Relaxed crystal structures

Os2WAl (Fm-3m), relaxed in r2SCAN:
{"group": "Fm-3m", "cell": {"a": 6.125}, "sites": [["Al", "4a", 0, 0, 0], ["W", "4b", 0.5, 0.5, 0.5], ["Os", "8c", 0.25, 0.25, 0.25]]}

Re3Al (Fm-3m), relaxed in r2SCAN:
{"group": "Fm-3m", "cell": {"a": 6.132}, "sites": [["Al", "4a", 0, 0, 0], ["Re", "4b", 0.5, 0.5, 0.5], ["Re", "8c", 0.25, 0.25, 0.25]]}
